Relaxed structures: amorphous Si86Zr14 oxynitride with 27% N

A learned potential made each cell by melting and quenching, and DFT then relaxed it at 0 K.

A cell of the glass, with its volume free (N18O47Si32Zr5), relaxed in r2SCAN+rVV10:
102
Lattice="10.874 0 0 0 10.874 0 0 0 10.874" pbc="T T T"
N 6.202 1.249 0.101
Si 1.285 2.786 0.149
Si 10.468 5.344 0.076
Si 9.846 1.018 0.443
O 0.786 4.302 0.389
O 3.279 6.384 0.717
O 9.472 8.967 0.959
O 6.319 8.731 1.147
O 10.187 6.416 1.209
N 0.173 0.154 1.378
O 3.661 0.641 1.358
N 8.763 1.907 1.493
Si 6.939 1.718 1.558
O 1.486 2.424 1.776
Si 10.464 9.598 2.087
O 0.764 8.441 2.233
Si 3.065 5.981 2.262
O 6.88 0.267 2.507
N 6.35 2.991 2.518
Si 0.141 6.959 2.477
Si 1.048 1.045 2.55
O 3.973 4.668 2.65
N 1.393 5.748 2.625
Si 6.42 9.553 2.564
O 10.218 3.992 2.814
O 6.206 5.893 2.798
Si 3.855 0.3 2.909
Si 9.424 2.57 2.929
Si 5.559 4.364 3.04
O 3.473 7.282 3.089
N 4.78 9.682 3.139
Si 0.814 4.376 3.412
N 2.204 0.273 3.49
O 10.7 1.618 3.549
N 7.363 8.427 3.531
N 9.655 9.928 3.527
O 9.83 7.155 3.596
O 4.627 1.347 3.82
Si 6.612 6.979 3.929
Si 4.009 8.47 3.991
Si 9.011 8.494 4.145
O 8.477 2.4 4.215
Zr 6.354 1.817 4.642
O 5.699 4.213 4.755
O 5.216 7.499 4.811
N 1.271 4.166 4.943
Zr 9.449 0.58 5.134
O 7.377 6.181 5.1
N 2.864 9.067 5.067
Si 2.081 10.611 5.128
O 1.15 6.978 5.196
O 7.54 0.313 5.277
O 0.538 10.454 5.61
Si 0.698 5.483 5.783
O 9.177 8.542 5.769
Si 6.542 5.048 5.934
O 9.928 5.212 5.931
O 2.847 0.76 6.105
Si 2.218 7.866 6.093
O 5.324 1.849 6.334
O 9.813 2.447 6.502
O 7.614 3.952 6.462
Si 9.233 3.967 6.645
O 3.509 7.039 6.603
Si 5.086 7.485 6.616
Si 3.976 1.386 7.093
N 5.682 8.911 7.062
N 5.759 5.948 7.172
Zr 10.482 9.125 7.161
O 9.692 0.09 7.303
O 1.081 5.882 7.293
O 1.486 8.597 7.314
O 3.31 2.725 7.734
Si 5.759 10.216 8.033
O 7.053 0.47 8.141
O 9.441 4.062 8.294
N 4.344 0.314 8.358
Zr 9.692 1.672 8.482
Si 1.446 5.947 8.832
Si 5.64 5.646 8.895
O 1.934 4.438 9.039
Si 3.251 3.551 9.086
O 10.239 8.882 9.126
O 2.607 6.983 9.23
O 4.539 4.503 9.298
O 7.057 4.973 9.274
O 8.039 2.423 9.442
Si 8.297 4.029 9.504
O 0.066 6.165 9.639
N 6.1 9.863 9.735
Si 7.163 0.494 9.807
N 5.332 7.065 9.871
O 7.945 8.074 10.003
N 8.835 0.048 10.216
N 0.018 1.911 10.226
Si 9.156 9.145 10.265
O 2.794 2.567 10.351
Si 3.672 7.406 10.38
Si 6.394 8.34 10.426
Zr 4.327 0.03 10.46
O 3.633 8.985 10.698
O 9.08 4.534 10.795

A cell of the glass, with its volume free (N16O46Si30Zr5), relaxed in r2SCAN+rVV10:
97
Lattice="10.7262 0 0 0 10.7262 0 0 0 10.7262" pbc="T T T"
N 10.616 0.415 0.179
Si 8.104 3.543 0.42
N 1.271 2.941 0.526
N 3.119 5.138 0.575
Si 5.345 3.137 0.701
O 6.826 2.517 0.752
O 9.483 2.841 0.827
N 3.893 2.256 1.008
Si 0.034 1.836 1.12
O 7.986 5.011 1.092
Si 10.695 6.764 1.199
Si 6.83 9.234 1.22
O 1.131 7.91 1.302
N 8.41 10.009 1.326
Si 1.848 4.343 1.353
N 7.029 7.525 1.415
Si 4.45 5.853 1.451
O 0.674 5.368 1.751
O 5.435 4.383 1.906
Si 7.968 6.295 2.108
O 5.833 9.978 2.226
O 1.545 1.262 2.315
N 9.524 6.852 2.429
Si 3.017 2.244 2.543
O 9.752 1.3 2.657
Si 9.407 10.334 2.707
O 2.449 3.762 2.784
O 4.232 6.618 2.817
Si 1.395 8.516 2.812
O 0.109 9.589 2.846
O 7.662 3.11 3.079
Si 6.475 4.213 3.418
O 7.254 5.664 3.447
N 2.656 9.46 3.386
Si 9.105 2.626 3.628
O 10.154 3.81 3.609
Si 2.06 0.297 3.659
O 1.569 7.116 3.715
N 3.489 1.261 3.804
Zr 4.946 10.456 3.923
Zr 10.692 5.802 3.978
N 8.636 10.002 4.207
N 5.453 3.746 4.564
Zr 3.596 7.255 4.746
O 6.416 0.701 4.835
O 1 0.593 4.874
O 10.083 7.645 4.939
Si 8.808 8.494 4.913
O 8.86 1.827 5.013
N 4.91 8.852 5.166
Si 7.941 0.509 5.254
O 7.518 7.904 5.548
O 10.72 5.351 5.828
O 3.104 5.279 5.853
O 5.326 6.507 5.858
Si 5.988 7.96 6.122
Zr 5.147 4.401 6.329
Si 1.329 0.771 6.445
N 2.684 7.619 6.695
O 1.97 2.23 6.805
O 8.104 10.637 6.763
O 2.437 10.353 6.865
O 6.959 4.701 7.245
Si 2.634 6.027 7.235
O 4.456 2.74 7.345
Si 10.495 5.483 7.4
O 0.11 0.524 7.486
O 7.701 2.26 7.61
O 6.22 8.394 7.669
Si 2.728 8.943 7.691
O 9.592 4.203 7.773
O 9.767 6.878 7.885
Si 3.069 2.38 8.007
Si 8.026 3.806 8.014
O 1.29 5.491 7.993
Si 7.55 0.746 8.075
O 3.867 5.689 8.311
O 6.036 0.236 8.365
O 4.03 9.248 8.615
O 1.553 8.837 8.832
Si 5.612 9.443 8.775
N 2.621 1.188 9.249
Zr 0.973 10.651 9.175
O 2.9 3.572 9.256
Si 9.272 7.362 9.341
O 8.344 0.508 9.464
O 7.736 6.883 9.54
O 7.962 3.85 9.608
O 9.505 8.973 9.655
Si 4.073 5.08 9.812
O 5.189 3.851 9.994
N 6.244 9.004 10.307
Si 2.68 2.382 10.447
O 10.204 6.574 10.42
Si 6.485 7.275 10.516
Si 9.144 10.334 10.54
N 5.102 6.323 10.644

A cell of the glass, with its volume free (N18O47Si32Zr5), relaxed in r2SCAN+rVV10:
102
Lattice="11.0285 0 0 0 11.0285 0 0 0 11.0285" pbc="T T T"
O 5.71 3.707 0.01
N 6.991 5.974 0.34
Si 3.722 1.988 0.355
N 4.635 7.923 0.512
O 2.624 0.828 0.644
Si 9.984 3.352 0.647
O 0.583 3.466 0.678
Si 2.882 7.905 0.732
O 9.346 4.834 0.865
O 10.581 9.574 0.896
Si 5.597 9.247 1.001
Si 6.264 4.618 1.219
Si 8.47 6.153 1.244
N 6.942 1.069 1.329
N 9.45 7.516 1.287
O 2.444 9.371 1.37
O 4.71 10.432 1.615
O 4.143 2.539 1.834
O 2.155 6.932 1.808
O 6.869 8.772 1.802
Si 3.116 10.774 1.764
O 9.721 2.366 1.86
O 5.041 5.469 1.912
Si 10.122 8.781 2.269
N 7.138 3.695 2.365
Si 7.037 1.941 2.693
O 7.82 6.167 2.784
O 3.13 0.594 3.186
Si 4.112 1.91 3.348
O 9.025 9.608 3.275
Si 9.852 1.934 3.4
Si 4.865 6.069 3.422
O 10.731 0.569 3.483
Si 7.464 4.811 3.639
N 0.234 8.8 3.571
O 5.699 1.734 3.714
O 3.326 5.577 3.742
O 10.633 5.811 3.652
Zr 1.33 6.937 3.676
O 8.275 1.705 3.774
Zr 7.148 8.548 3.807
N 5.065 7.688 3.87
Si 10.381 10.181 4.218
O 10.606 3.09 4.271
N 5.927 5.029 4.369
N 3.733 3.069 4.596
O 8.597 4.592 4.764
Si 10.401 4.639 4.784
Si 2.897 4.545 4.947
O 6.879 10.092 4.946
O 7.914 7.313 5.113
O 2.553 7.765 5.07
Si 4.033 8.362 5.086
N 1.39 5.125 5.232
Si 5.168 3.815 5.264
O 4.115 9.961 5.268
O 10.063 10.618 5.725
O 6.175 3.04 6.238
O 4.087 4.883 6.195
N 10.285 5.043 6.499
Zr 8.498 6.153 6.539
Zr 5.714 10.249 6.467
O 4.854 8.049 6.605
Si 0.905 5.156 6.878
O 0.775 1.223 6.973
Si 10.591 0.112 7.227
O 1.684 3.781 7.368
N 6.671 5.391 7.45
O 9.223 7.615 7.534
O 5.431 0.879 7.551
Zr 4.939 6.331 7.623
Si 6.584 3.726 7.657
O 1.447 6.411 7.833
Si 1.559 2.251 7.912
O 6.921 9.644 7.932
O 9.486 1.12 7.962
N 11 9.819 8.075
O 3.062 1.684 8.157
O 7.877 3.122 8.309
Si 10.022 8.614 8.53
Si 4.575 1.616 8.644
O 5.133 3.328 8.576
Si 8.68 1.92 9.085
O 0.911 2.519 9.371
O 6.275 7.719 9.402
Si 7.181 9.118 9.398
Si 1.195 6.734 9.462
O 7.519 0.954 9.655
N 4.622 5.794 9.658
N 10.806 7.585 9.733
N 8.783 9.003 9.804
Si 4.555 4.174 10.005
O 1.198 5.202 9.985
O 2.372 7.559 10.242
N 4.886 1.276 10.29
O 9.424 2.689 10.302
Si 1.46 3.676 10.382
N 3.152 3.389 10.535
Si 5.639 6.811 10.631
O 6.296 9.998 10.619
Si 6.469 0.748 10.867
Si 9.922 8.421 10.927

A cell of the glass, with its volume free (N16O44Si29Zr5), relaxed in r2SCAN+rVV10:
94
Lattice="10.5904 0 0 0 10.5904 0 0 0 10.5904" pbc="T T T"
N 6.532 2.995 0.39
Zr 1.251 2.806 0.545
O 2.335 4.406 0.46
Si 7.979 8.107 0.537
O 6.783 7.045 0.576
O 9.522 7.457 0.66
Zr 7.209 1.125 0.803
Si 5.56 5.995 0.83
O 5.294 0.588 1.101
Si 4.062 1.665 1.085
N 3.986 6.701 1.073
N 2.464 1.129 1.402
O 7.734 9.334 1.697
O 8.919 1.725 1.882
O 4.311 3.04 1.945
Si 5.906 3.403 2.004
N 0.208 3.858 2.074
O 6.038 5.033 2.069
O 1.911 6.232 2.602
Si 3.243 7.213 2.551
N 2.661 8.89 2.594
Si 2.728 0.083 2.727
Si 9.448 2.997 2.684
O 6.451 2.261 3.025
Si 0.785 5.172 3.056
O 5.969 8.167 3.159
O 10.541 8.621 3.291
Si 7.325 9.007 3.268
O 8.332 3.958 3.385
O 4.091 0.486 3.455
O 10.073 6.084 3.46
O 4.187 6.672 3.831
Si 1.425 9.017 3.762
N 1.414 0.152 3.943
O 8.282 7.96 3.98
O 10.156 2.386 4.141
Si 9.802 7.497 4.176
Si 5.709 7.002 4.315
O 7.269 10.303 4.299
O 6.858 5.832 4.443
O 1.254 4.415 4.458
Zr 5.355 1.268 4.722
Si 7.912 4.629 4.817
Si 0.334 1.032 4.883
O 1.884 8.114 4.981
O 9.642 0.153 5.338
Si 0.118 3.622 5.29
N 4.555 2.868 5.389
Si 8.085 0.03 5.745
N 9.428 4.636 5.732
O 5.872 7.838 5.698
O 10.053 7.561 5.775
O 7.042 3.873 5.944
N 0.765 2.197 6.128
O 7.349 1.441 6.192
O 4.884 10.487 6.318
Si 4.356 3.27 6.941
O 1.18 5.941 6.945
Zr 1.506 8.01 6.88
Si 6.778 8.134 7.02
N 7.814 9.544 7.008
Si 7.218 2.827 7.157
Zr 9.468 6.158 7.252
O 7.627 6.809 7.328
O 3.365 8.353 7.271
O 3.416 4.531 7.405
O 1.029 9.889 7.363
O 3.176 2.086 7.541
Si 4.481 9.487 7.519
Si 1.48 2.298 7.649
O 8.601 2.909 8.001
N 5.74 3.079 8.044
Si 2.013 5.086 8.01
O 5.724 8.608 8.155
N 0.94 3.746 8.344
O 9.576 0.35 8.496
O 10.53 7.53 8.501
Si 8.138 10.151 8.631
O 3.942 10.365 8.808
Si 0.512 10.472 8.77
Si 9.773 3.625 8.931
Si 3.29 1.192 8.997
O 9.357 5.157 9.005
N 1.533 1.225 9.051
O 2.445 6.092 9.224
O 7.192 0.588 9.442
Si 5.388 3.376 9.744
N 8.397 8.824 9.652
Si 10.017 8.22 9.864
N 3.996 2.291 10.041
O 0.502 9.447 10.048
N 4.928 5.006 10.118
O 10.017 2.734 10.229
Si 3.327 5.571 10.513

A cell of the glass, with its volume free (N18O47Si32Zr5), relaxed in r2SCAN+rVV10:
102
Lattice="11.2006 0 0 0 11.2006 0 0 0 11.2006" pbc="T T T"
O 5.597 5.184 0.12
O 8.386 1.369 0.176
O 1.887 3.008 0.193
Si 2.352 9.687 0.336
N 4.048 9.658 0.606
O 7.567 3.737 0.803
O 1.343 8.547 0.941
Zr 8.969 7.563 1.01
Zr 6.907 0.346 1.106
O 10.911 4.173 1.101
N 2.174 0.037 1.266
Si 6.64 5.003 1.317
O 5.029 0.888 1.439
O 0.046 1.646 1.4
Si 0.839 3.08 1.456
O 7.507 6.359 1.552
O 7.915 9.681 1.746
Si 3.861 10.968 1.699
Si 0.744 0.399 2.175
O 11.027 10.266 2.166
Si 0.531 8.774 2.35
O 5.843 4.622 2.69
N 10.516 7.621 2.714
O 1.649 3.237 2.88
O 6.723 0.14 3.234
Si 7.672 9.953 3.298
O 1.762 8.991 3.391
N 3.969 10.677 3.412
O 0.956 0.952 3.696
Si 5.302 0.267 4.137
O 6.727 8.939 4.088
O 8.966 10.442 4.092
Si 5.383 4.935 4.209
O 5.05 1.835 4.314
Si 1.428 2.4 4.307
Si 2.854 9.725 4.332
O 4.903 6.456 4.387
Si 10.474 7.239 4.42
O 4.145 4.093 4.857
O 0.052 5.89 5.034
O 0.262 3.213 5.081
O 8.985 7.089 5.085
O 3.603 8.523 5.061
O 9.101 4.435 5.184
O 6.572 4.588 5.222
N 10.837 8.714 5.223
Si 4.288 2.634 5.541
Si 9.51 9.839 5.492
N 2.634 2.029 5.557
N 1.992 10.527 5.568
Si 10.65 4.484 5.657
Si 4.491 7.356 5.656
Si 6.553 9.32 5.708
N 5.706 10.818 5.659
Si 7.84 4.758 6.169
Si 0.637 9.703 6.152
O 5.819 8.032 6.304
N 8.131 9.207 6.332
N 10.54 10.901 6.281
Si 2.301 0.661 6.595
Si 8.579 7.545 6.652
N 5.342 2.254 6.923
O 3.771 6.654 6.923
O 7.751 6.191 6.971
Si 5.285 0.512 7.097
O 10.493 4.277 7.302
O 3.66 0.312 7.415
N 7.861 3.612 7.43
O 1.074 9 7.521
Si 10.584 0.357 7.817
O 1.079 0.627 7.807
O 9.496 7.801 7.973
O 9.765 1.76 8.064
Si 6.363 3.071 8.141
Si 9.414 3.385 8.182
O 4.26 8.945 8.302
N 6.216 11.011 8.267
Si 3.833 7.408 8.384
N 2.105 2.784 8.832
O 5.463 4.266 8.762
N 9.776 10.526 8.907
O 2.358 7.358 9.065
Si 1.432 8.692 9.065
Si 9.788 8.824 9.244
Zr 7.807 0.235 9.333
O 4.927 6.709 9.342
N 7.048 2.237 9.489
O 0.03 8.335 9.782
Zr 4.65 10.265 9.752
Zr 2.155 1.198 9.933
N 9.411 3.703 9.921
Si 2.002 3.981 9.944
Si 4.836 5.207 9.913
N 2.15 10.016 9.882
O 4.051 0.922 10.042
O 0.67 4.92 9.993
O 3.293 4.898 10.21
O 8.759 8.609 10.492
Si 8.078 2.885 10.697
O 6.59 10.499 10.728
Si 10.488 4.767 10.814
O 9.791 6.167 11.148

A cell of the glass, with its volume free (N16O46Si30Zr5), relaxed in r2SCAN+rVV10:
97
Lattice="10.769 0 0 0 10.769 0 0 0 10.769" pbc="T T T"
Si 1.488 8.781 0.032
Si 4.568 8.786 0.235
O 9.606 1.088 0.549
O 0.741 3.193 0.569
Si 9.603 10.234 0.562
O 0.404 9.798 0.731
Si 1.858 2.004 0.858
N 3.409 2.763 0.874
O 9.221 4.439 0.87
Si 5.016 6.033 0.857
O 1.982 7.681 1.065
N 6.908 2.937 1.311
Si 2.12 6.116 1.3
O 6.493 5.945 1.502
Si 10.683 4.165 1.563
O 8.542 9.791 1.695
O 5.058 0.278 1.841
O 4.602 8.603 1.852
Zr 5.06 2.144 2.006
N 3.682 5.872 2.021
N 0.679 5.604 2.132
Zr 7.679 4.508 2.177
N 1.455 1.511 2.477
O 10.174 3.343 2.904
Si 8.066 9.634 3.219
O 2.632 3.759 3.405
Si 3.674 4.962 3.422
Zr 5.055 9.684 3.396
Si 0.099 1.967 3.526
O 5.149 4.214 3.491
O 6.992 0.122 3.604
Si 0.212 6.44 3.61
O 1.09 7.804 3.618
N 7.031 8.369 3.646
O 4.013 1.59 3.823
Si 2.504 2.156 3.765
O 9.343 6.599 3.757
O 9.473 9.351 4.014
N 9.582 1.109 4.188
O 7.269 3.24 4.176
O 7.103 5.709 4.196
O 3.272 9.278 4.253
Si 7.891 7.151 4.428
Si 6.268 4.42 4.669
O 3.451 5.779 4.786
Si 1.882 8.655 4.789
N 1.214 2.158 4.871
O 0.767 5.621 4.916
Zr 7.74 1.447 5.077
Si 10.009 10.467 5.146
N 0.821 9.771 5.464
Si 2.133 5.995 5.731
O 5.635 9.533 5.892
O 8.287 10.272 5.898
O 2.165 7.579 6.033
O 5.62 4.52 6.101
N 7.801 7.517 6.161
Si 0.432 2.149 6.388
O 10.217 3.457 6.435
Si 7.238 9.119 6.406
O 5.764 1.182 6.525
N 10.406 0.704 6.732
O 3.747 2.85 6.696
O 7.942 2.322 6.804
O 2.232 5.049 7.037
Si 0.594 10.142 7.132
N 8.036 4.854 7.219
Si 5.433 10.491 7.294
Si 8.935 3.436 7.417
Si 4.868 2.103 7.59
O 1.416 2.491 7.638
Si 2.579 3.577 7.58
Si 6.356 4.627 7.563
Si 7.852 6.504 7.583
O 10.321 8.983 7.627
N 6.743 9.626 7.995
O 6.275 6.175 8.133
O 1.835 10.31 8.137
O 5.814 3.266 8.309
N 4.303 0.588 8.362
O 8.862 7.109 8.684
O 9.155 3.17 8.988
O 3.239 3.559 9.035
Si 9.827 8.381 9.033
Si 2.859 0.066 9.293
Si 7.22 10.008 9.608
O 7.234 0.857 9.801
O 0.476 8.005 9.756
N 8.87 9.487 9.94
O 2.002 1.09 10.257
N 3.072 9.453 10.316
Si 3.434 4.065 10.547
O 5.95 9.467 10.475
Zr 8.286 2.331 10.563
O 4.674 7.214 10.579
O 4.908 4.708 10.671
O 2.283 5.235 10.709
